Relaxed structures from a DFT study of these cases:
- a top In atom (originally bonded to 5 O) carrying 1 CF3COO (the surface has 1 H on its O atoms) on bare bixbyite In2O3(111)
- the reaction In(CF3COO)* + CF3COOH(g) → In(CF3COO)2* + H* (on O) at a top In atom (originally bonded to 5 O) on bare bixbyite In2O3(111)
- a top In atom (originally bonded to 5 O) carrying 2 CF3COO (the surface has 2 H on its O atoms) on bare bixbyite In2O3(111)

They can include metastable forms and reference structures, such as a clean host or a free molecule. Learned potentials proposed many of the starting structures, and made any amorphous part.

A slab (C4F6H2In48O76), relaxed in r2SCAN+rVV10 with the first 40 atoms held:
136
Lattice="14.3236 0 0 -7.1618 12.4046 0 0 0 27.5" pbc="T T F"
O -0.072 6.263 6
O 1.769 9.211 6
O -1.705 9.331 6
O 3.417 6.011 6.369
O -3.668 6.436 6.37
O 0.243 12.359 6.369
O 10.505 0.03 6.508
O 8.788 2.981 6.468
O 1.933 3.287 6.508
O 5.347 3.3 6.468
O 7.343 6.12 6.468
O 9.039 9.083 6.508
In -0.003 8.268 6.784
In 6.966 1.944 6.857
In 9.152 5.06 6.857
In 5.36 5.396 6.857
In -1.804 5.543 6.966
In 3.259 8.071 6.965
In -1.463 11.191 6.966
In 10.611 2.016 7.104
In 3.6 2.203 7.105
In 1.517 5.307 7.093
In 7.267 8.181 7.105
In -3.327 8.433 7.094
In 1.802 11.065 7.093
In 0.326 2.225 7.333
In -5.4 11.005 7.333
In 5.066 11.575 7.333
O 1.904 0.682 7.372
O 12.775 1.308 7.37
O 6.798 10.41 7.373
O 5.116 0.781 7.595
O 11.085 4.04 7.595
O 5.277 7.579 7.595
O -0.346 4.232 7.854
O 3.665 9.989 7.854
O -3.326 10.585 7.854
O 1.596 7.308 8.069
O -1.633 7.364 8.07
O 0.03 10.133 8.069
O 7.253 2.18 8.939
O 8.805 5.156 8.942
O 5.432 5.065 8.959
O 10.521 1.81 9.227
O 3.466 2.38 9.245
O 7.478 8.202 9.241
O 1.958 4.86 9.397
O -3.922 8.289 9.375
O 1.969 11.655 9.36
O 0.311 1.984 9.472
O -5.601 11.133 9.466
O 5.289 11.681 9.465
In 10.54 3.99 9.737
In 2.048 0.825 9.801
In 5.367 1.3 9.753
In 12.574 1.372 9.797
In 5.571 7.114 9.785
In 6.844 10.213 9.812
In 7.148 4.141 9.925
In 0.018 4.143 9.973
In -3.595 10.319 9.962
In 3.569 10.35 9.969
In 1.764 6.903 10.139
In -2.048 7.43 10.116
In 0.295 10.467 10.124
In 8.715 1.142 10.194
In 8.961 6.956 10.173
In 3.819 4.256 10.296
O -0.325 6.266 10.474
O 1.881 9.014 10.455
O -1.599 9.537 10.489
O -3.246 12.36 10.545
O -1.924 3.407 10.568
O 5.185 9.048 10.59
O 10.845 5.876 10.704
O 6.833 0.071 10.76
O 3.814 6.427 10.807
O 5.566 3.092 10.949
O 8.887 3.238 10.947
O 7.106 6.063 10.98
O 12.661 0.968 11.843
O 1.616 0.814 11.876
O 7.159 10.557 11.883
H 6.509 2.642 12.057
O 0.346 4.022 12.1
O -3.918 10.128 12.12
O 3.469 10.722 12.08
O 9.204 7.444 12.331
O 9.031 0.756 12.369
O 3.26 4.142 12.408
O 1.511 7.001 12.468
In -0.313 6.045 12.619
O -1.932 7.584 12.572
In 2.085 9.106 12.6
In -1.768 9.648 12.619
O 0.349 10.257 12.56
In -3.765 12.262 12.726
In -1.523 2.978 12.834
In 10.731 6.054 12.835
In 5.322 9.596 12.846
In 7.086 0.043 12.931
In 8.588 9.387 12.893
In 14.231 0.028 13.032
In 11.024 0.205 13.003
O 6.854 2.378 12.976
In 1.784 2.695 12.989
In 9.029 2.908 13.026
In 3.618 6.217 13
In 7.321 6.275 13.083
O -1.924 4.987 13.433
O 3.796 8.271 13.42
O -1.911 11.553 13.416
O 8.986 4.963 13.484
O 3.57 1.721 13.627
O 10.927 2.272 13.589
O 5.529 5.319 13.551
O 6.911 8.303 13.551
In 4.952 3.284 13.739
O 0.042 1.957 13.911
O 5.393 11.46 13.918
O -5.509 11.301 14.036
O 2.581 5.782 14.898
O 7.46 0.59 15.01
H -5.488 11.377 14.997
O 5.998 2.266 15.524
O 3.696 3.907 15.493
C 2.869 4.822 15.653
C 6.872 1.424 15.761
F 1.034 3.791 16.686
C 1.999 4.7 16.931
C 7.411 1.373 17.218
F 8.702 1.758 17.219
F 1.407 5.852 17.251
F 7.351 0.126 17.702
F 6.738 2.174 18.036
F 2.711 4.285 17.976

A slab (C4F6H2In48O76), relaxed in r2SCAN+rVV10 with the first 40 atoms held:
136
Lattice="14.3236 0 0 -7.1618 12.4046 0 0 0 27.5" pbc="T T F"
O -0.072 6.263 6
O 1.769 9.211 6
O -1.705 9.331 6
O 3.417 6.011 6.369
O -3.668 6.436 6.37
O 0.243 12.359 6.369
O 10.505 0.03 6.508
O 8.788 2.981 6.468
O 1.933 3.287 6.508
O 5.347 3.3 6.468
O 7.343 6.12 6.468
O 9.039 9.083 6.508
In -0.003 8.268 6.784
In 6.966 1.944 6.857
In 9.152 5.06 6.857
In 5.36 5.396 6.857
In -1.804 5.543 6.966
In 3.259 8.071 6.965
In -1.463 11.191 6.966
In 10.611 2.016 7.104
In 3.6 2.203 7.105
In 1.517 5.307 7.093
In 7.267 8.181 7.105
In -3.327 8.433 7.094
In 1.802 11.065 7.093
In 0.326 2.225 7.333
In -5.4 11.005 7.333
In 5.066 11.575 7.333
O 1.904 0.682 7.372
O 12.775 1.308 7.37
O 6.798 10.41 7.373
O 5.116 0.781 7.595
O 11.085 4.04 7.595
O 5.277 7.579 7.595
O -0.346 4.232 7.854
O 3.665 9.989 7.854
O -3.326 10.585 7.854
O 1.596 7.308 8.069
O -1.633 7.364 8.07
O 0.03 10.133 8.069
O 7.253 2.18 8.939
O 8.804 5.155 8.943
O 5.432 5.065 8.959
O 10.521 1.81 9.227
O 3.466 2.38 9.245
O 7.478 8.201 9.242
O 1.958 4.861 9.396
O -3.922 8.287 9.374
O 1.969 11.656 9.36
O 0.311 1.984 9.472
O -5.601 11.131 9.465
O 5.29 11.682 9.465
In 10.54 3.989 9.738
In 2.048 0.824 9.798
In 5.367 1.301 9.754
In 12.575 1.372 9.798
In 5.571 7.115 9.785
In 6.844 10.213 9.812
In 7.148 4.14 9.925
In 0.017 4.144 9.973
In -3.595 10.317 9.961
In 3.569 10.35 9.969
In 1.763 6.904 10.14
In -2.047 7.429 10.116
In 0.295 10.467 10.124
In 8.715 1.142 10.195
In 8.96 6.955 10.174
In 3.819 4.257 10.293
O -0.326 6.265 10.475
O 1.882 9.016 10.453
O -1.599 9.536 10.488
O -3.246 12.358 10.541
O -1.924 3.407 10.568
O 5.185 9.049 10.59
O 10.845 5.875 10.705
O 6.833 0.072 10.761
O 3.815 6.429 10.807
O 8.887 3.236 10.948
O 5.566 3.093 10.951
O 7.105 6.062 10.982
O 12.664 0.97 11.845
O 1.613 0.81 11.873
O 7.159 10.557 11.885
H 6.515 2.64 12.06
O 0.347 4.022 12.099
O -3.919 10.124 12.117
O 3.47 10.725 12.079
O 9.203 7.443 12.332
O 9.03 0.755 12.375
O 3.259 4.145 12.403
O 1.51 7.004 12.463
In -0.312 6.045 12.621
O -1.931 7.583 12.572
In 2.086 9.108 12.598
In -1.768 9.646 12.619
O 0.35 10.258 12.558
In -3.766 12.257 12.72
In -1.521 2.978 12.835
In 10.731 6.053 12.835
In 5.323 9.598 12.846
In 7.086 0.042 12.932
In 8.588 9.385 12.894
In 14.233 0.028 13.035
In 11.026 0.205 13.002
O 6.856 2.377 12.981
In 1.788 2.693 12.979
In 9.028 2.908 13.028
In 3.618 6.22 12.999
In 7.32 6.274 13.085
O -1.924 4.986 13.432
O 3.796 8.274 13.418
O -1.912 11.551 13.412
O 8.985 4.963 13.486
O 3.574 1.717 13.608
O 10.928 2.272 13.591
O 5.527 5.319 13.558
O 6.911 8.302 13.551
In 4.948 3.285 13.73
O 0.049 1.96 13.913
O 5.394 11.462 13.919
O -5.506 11.3 14.036
O 2.579 5.802 14.891
O 7.397 0.566 15.027
H -5.477 11.377 14.997
O 5.936 2.248 15.526
O 3.622 3.88 15.461
C 2.819 4.813 15.626
C 6.725 1.33 15.782
F 0.653 4.93 16.583
C 1.948 4.767 16.91
C 6.936 1.016 17.29
F 8.23 0.814 17.567
F 2.071 3.619 17.565
F -0.895 12.292 17.591
F 2.296 5.767 17.732
F 6.486 1.989 18.075

A slab (C4F6H2In48O76), relaxed in r2SCAN+rVV10 with the first 40 atoms held:
136
Lattice="14.3236 0 0 -7.1618 12.4046 0 0 0 27.5" pbc="T T F"
O -0.072 6.263 6
O 1.769 9.211 6
O -1.705 9.331 6
O 3.417 6.011 6.369
O -3.668 6.436 6.37
O 0.243 12.359 6.369
O 10.505 0.03 6.508
O 8.788 2.981 6.468
O 1.933 3.287 6.508
O 5.347 3.3 6.468
O 7.343 6.12 6.468
O 9.039 9.083 6.508
In -0.003 8.268 6.784
In 6.966 1.944 6.857
In 9.152 5.06 6.857
In 5.36 5.396 6.857
In -1.804 5.543 6.966
In 3.259 8.071 6.965
In -1.463 11.191 6.966
In 10.611 2.016 7.104
In 3.6 2.203 7.105
In 1.517 5.307 7.093
In 7.267 8.181 7.105
In -3.327 8.433 7.094
In 1.802 11.065 7.093
In 0.326 2.225 7.333
In -5.4 11.005 7.333
In 5.066 11.575 7.333
O 1.904 0.682 7.372
O 12.775 1.308 7.37
O 6.798 10.41 7.373
O 5.116 0.781 7.595
O 11.085 4.04 7.595
O 5.277 7.579 7.595
O -0.346 4.232 7.854
O 3.665 9.989 7.854
O -3.326 10.585 7.854
O 1.596 7.308 8.069
O -1.633 7.364 8.07
O 0.03 10.133 8.069
O 7.225 2.201 8.965
O 5.447 5.053 8.969
O 8.804 5.117 8.955
O 10.505 1.811 9.234
O 3.473 2.375 9.238
O 7.488 8.215 9.231
O 1.933 4.859 9.369
O -3.917 8.292 9.355
O 1.974 11.663 9.373
O 0.318 1.984 9.477
O -5.592 11.144 9.472
O 5.292 11.678 9.461
In 2.053 0.829 9.792
In 5.37 1.326 9.76
In 12.57 1.373 9.785
In 10.499 3.966 9.777
In 5.586 7.104 9.798
In 6.847 10.211 9.809
In -3.585 10.313 9.947
In 7.154 4.125 10.023
In -0.009 4.156 9.958
In 3.575 10.348 9.969
In 1.747 6.915 10.125
In -2.047 7.431 10.108
In 0.301 10.463 10.109
In 8.712 1.153 10.245
In 3.795 4.28 10.229
In 8.972 6.95 10.154
O -0.314 6.284 10.482
O 1.873 9.017 10.47
O -1.594 9.536 10.491
O -1.934 3.403 10.555
O 5.195 9.04 10.6
O -3.237 12.364 10.555
O 6.81 0.046 10.705
O 10.869 5.877 10.675
O 3.768 6.44 10.764
O 5.497 3.121 11.021
O 7.145 6.087 10.959
O 8.854 3.193 11.05
O 12.717 0.957 11.821
O 1.694 0.858 11.904
O 7.184 10.577 11.876
O 0.318 4.042 12.073
O -3.901 10.109 12.104
O 3.496 10.716 12.073
O 3.239 4.063 12.35
O 9.235 7.487 12.284
O 9.013 0.676 12.407
O 1.511 7.001 12.519
In -0.319 6.054 12.628
O -1.923 7.582 12.574
In 2.086 9.135 12.609
In -1.756 9.633 12.622
O 0.334 10.262 12.577
In -3.774 12.183 12.686
In 7.025 0.061 12.836
In -1.55 2.984 12.813
In 10.747 6.051 12.807
In 1.741 2.749 12.949
In 8.59 9.378 12.875
In 5.331 9.59 12.857
In 14.242 0.033 13.029
In 11.04 0.211 12.973
In 3.575 6.246 12.957
In 7.378 6.285 13.1
In 8.909 2.858 13.246
In 5.239 3.387 13.212
O 5.493 5.457 13.18
O 6.833 2.07 13.358
O -1.906 4.992 13.442
O 9.038 5.006 13.364
O 3.776 8.291 13.443
O 10.936 2.255 13.494
O -1.925 11.539 13.457
O 6.928 8.316 13.567
O 3.629 1.669 13.708
O 0.07 1.97 13.902
O 5.411 11.463 13.911
O -5.479 11.306 14.029
H 3.765 1.618 14.664
O 2.836 5.517 14.905
H -5.479 11.349 14.993
O 4.184 3.721 15.225
O 7.01 4.316 15.152
O 8.679 2.82 15.424
C 3.29 4.53 15.534
C 7.772 3.6 15.817
F 1.866 3.04 16.648
C 2.56 4.185 16.857
F 1.693 5.124 17.227
C 7.564 3.662 17.354
F 6.344 3.189 17.662
F 7.632 4.933 17.782
F 3.415 3.973 17.853
F 8.463 2.951 18.035
